Relaxed structures: Ag2B2SSe3

Films of Ag2B2SSe3 with (100) faces were cut to different thicknesses. Each has the bulk's composition, and bare surfaces. Indices refer to the conventional cell of the ordered crystal (C2). The in-plane lattice was held at the bulk's, and all atoms relaxed.

Ag2B2SSe3 (C2), relaxed in HSE06 (VASP):
{"group": "C2", "cell": {"a": 10.397, "b": 5.795, "c": 5.624, "beta": 120.54}, "sites": [["Ag", "4c", 0.1144, 0.0064, 0.8687], ["B", "4c", 0.121, 0.4818, 0.3819], ["S", "2b", 0, 0.3259, 0.5], ["Se", "2a", 0, 0.6464, 0], ["Se", "4c", 0.2454, 0.7395, 0.6666]]}

Ag2B2SSe3 (C2), relaxed in PBEsol (GPAW):
{"group": "C2", "cell": {"a": 10.312, "b": 5.719, "c": 5.515, "beta": 119.22}, "sites": [["Ag", "4c", 0.109, 0.0132, 0.886], ["B", "4c", 0.1222, 0.4778, 0.3858], ["S", "2b", 0, 0.3112, 0.5], ["Se", "2a", 0, 0.642, 0], ["Se", "4c", 0.237, 0.7462, 0.6659]]}

The (100) surface of Ag2B2SSe3 (C2), 4.5 Å film, relaxed in HSE06 (VASP):
8
Lattice="5.7947 0 0 0 5.6246 0 0 0 17.272" pbc="T T F"
Se 1.201 0.955 6.114
Ag 2.601 4.859 7.435
B 0.295 1.362 7.699
S 4.859 0.244 8.636
Se 1.013 3.056 8.636
B 0.295 4.75 9.573
Ag 2.601 1.253 9.837
Se 1.201 5.157 11.158

The (100) surface of Ag2B2SSe3 (C2), 4.5 Å film, relaxed in PBEsol (GPAW):
8
Lattice="5.7185 0 0 0 5.5147 0 0 0 17.272" pbc="T T F"
Se 1.217 0.897 6.105
Ag 2.57 4.809 7.546
B 0.28 1.323 7.682
S 4.742 0.239 8.636
Se 1.007 2.996 8.636
B 0.28 4.669 9.59
Ag 2.57 1.184 9.726
Se 1.217 5.095 11.167

The (100) surface of Ag2B2SSe3 (C2), 4.5 Å film, relaxed in r2SCAN (VASP):
8
Lattice="5.8121 0 0 0 5.6267 0 0 0 17.272" pbc="T T F"
Se 1.242 0.911 6.142
Ag 2.625 4.862 7.548
B 0.279 1.351 7.689
S 4.849 0.244 8.636
Se 0.968 3.057 8.636
B 0.279 4.764 9.583
Ag 2.625 1.252 9.724
Se 1.242 5.203 11.13

The (100) surface of Ag2B2SSe3 (C2), 9.0 Å film, relaxed in HSE06 (VASP):
16
Lattice="5.7947 0 0 0 5.6246 0 0 0 21.7724" pbc="T T F"
Se 1.04 0.87 6.295
Ag 3.209 0.314 7.347
B 0.383 1.538 7.977
Se 0.777 3.479 8.24
S 4.937 0.589 9.024
Ag 2.418 1.993 9.619
B 5.729 4.616 9.755
Se 4.266 3.589 10.794
Se 1.369 5.579 10.979
B 2.832 4.552 12.018
Ag 5.316 1.55 12.154
S 2.039 2.954 12.749
Se 3.674 0.065 13.532
B 3.28 2.005 13.796
Ag 0.312 3.229 14.425
Se 3.938 2.673 15.477

The (100) surface of Ag2B2SSe3 (C2), 9.0 Å film, relaxed in PBEsol (GPAW):
16
Lattice="5.7185 0 0 0 5.5147 0 0 0 21.7724" pbc="T T F"
Se 1.048 0.818 6.3
Ag 3.164 0.343 7.414
B 0.453 1.516 8.016
Se 0.804 3.481 8.21
S 4.858 0.619 9.039
Ag 2.316 1.921 9.568
B 5.647 4.54 9.754
Se 4.17 3.474 10.747
Se 1.31 0 11.026
B 2.788 4.449 12.018
Ag 5.175 1.553 12.205
S 1.999 2.855 12.734
Se 3.664 5.507 13.562
B 3.312 1.958 13.756
Ag 0.305 3.131 14.358
Se 3.907 2.656 15.472

The (100) surface of Ag2B2SSe3 (C2), 9.0 Å film, relaxed in r2SCAN (VASP):
16
Lattice="5.8121 0 0 0 5.6267 0 0 0 21.7724" pbc="T T F"
Se 1.071 0.868 6.299
Ag 3.199 0.343 7.429
B 0.411 1.546 7.983
Se 0.789 3.504 8.227
S 4.96 0.61 9.032
Ag 2.38 1.984 9.615
B 5.748 4.629 9.751
Se 4.269 3.584 10.764
Se 1.363 5.587 11.008
B 2.842 4.543 12.021
Ag 5.286 1.56 12.158
S 2.054 2.935 12.74
Se 3.695 0.041 13.545
B 3.317 1.998 13.789
Ag 0.293 3.202 14.343
Se 3.978 2.677 15.474

The (100) surface of Ag2B2SSe3 (C2), 13.5 Å film, relaxed in HSE06 (VASP):
24
Lattice="5.7947 0 0 0 5.6246 0 0 0 26.2729" pbc="T T F"
Se 1.016 0.932 6.292
Ag 3.168 0.374 7.373
B 0.345 1.592 7.968
Se 0.733 3.534 8.244
S 4.908 0.661 9.037
Ag 2.399 2.084 9.646
B 5.678 4.681 9.754
Se 4.254 3.635 10.842
Se 1.403 5.594 10.94
Ag 0.076 1.97 12.095
B 2.882 4.637 12.055
Se 3.869 0.487 13.136
S 1.992 3.3 13.136
B 2.882 1.962 14.218
Ag 0.076 4.629 14.178
Se 1.403 1.005 15.333
Se 4.254 2.964 15.431
B 5.678 1.918 16.519
Ag 2.399 4.515 16.627
S 4.908 0.314 17.236
Se 0.733 3.065 18.028
B 0.345 5.007 18.304
Ag 3.168 0.6 18.9
Se 1.016 0.043 19.981

The (100) surface of Ag2B2SSe3 (C2), 13.5 Å film, relaxed in PBEsol (GPAW):
24
Lattice="5.7185 0 0 0 5.5147 0 0 0 26.2729" pbc="T T F"
Se 1.032 0.913 6.303
Ag 3.131 0.456 7.453
B 0.42 1.612 8.011
Se 0.763 3.579 8.204
S 4.839 0.735 9.06
Ag 2.267 2.04 9.606
B 5.596 4.64 9.743
Se 4.154 3.549 10.777
Se 1.345 0.035 11.002
B 2.858 4.574 12.042
Ag 0.055 2.071 12.113
Se 3.9 0.478 13.136
S 1.98 3.235 13.136
B 2.858 1.897 14.231
Ag 0.055 4.4 14.159
Se 1.345 0.921 15.271
Se 4.154 2.921 15.496
B 5.596 1.83 16.53
Ag 2.267 4.431 16.666
S 4.839 0.221 17.213
Se 0.763 2.892 18.069
B 0.42 4.859 18.262
Ag 3.131 0.5 18.82
Se 1.032 0.043 19.97

The (100) surface of Ag2B2SSe3 (C2), 13.5 Å film, relaxed in r2SCAN (VASP):
24
Lattice="5.8121 0 0 0 5.6267 0 0 0 26.2729" pbc="T T F"
Se 1.046 0.949 6.314
Ag 3.161 0.443 7.474
B 0.368 1.625 7.99
Se 0.742 3.585 8.238
S 4.932 0.707 9.065
Ag 2.342 2.098 9.664
B 5.694 4.716 9.758
Se 4.252 3.646 10.816
Se 1.395 5.625 10.989
Ag 0.072 2.056 12.11
B 2.905 4.655 12.056
Se 3.925 0.488 13.136
S 2.021 3.301 13.136
B 2.905 1.946 14.217
Ag 0.072 4.546 14.163
Se 1.395 0.977 15.284
Se 4.252 2.956 15.457
B 5.694 1.886 16.515
Ag 2.342 4.504 16.609
S 4.932 0.268 17.208
Se 0.742 3.017 18.035
B 0.368 4.977 18.282
Ag 3.161 0.532 18.799
Se 1.046 0.026 19.959
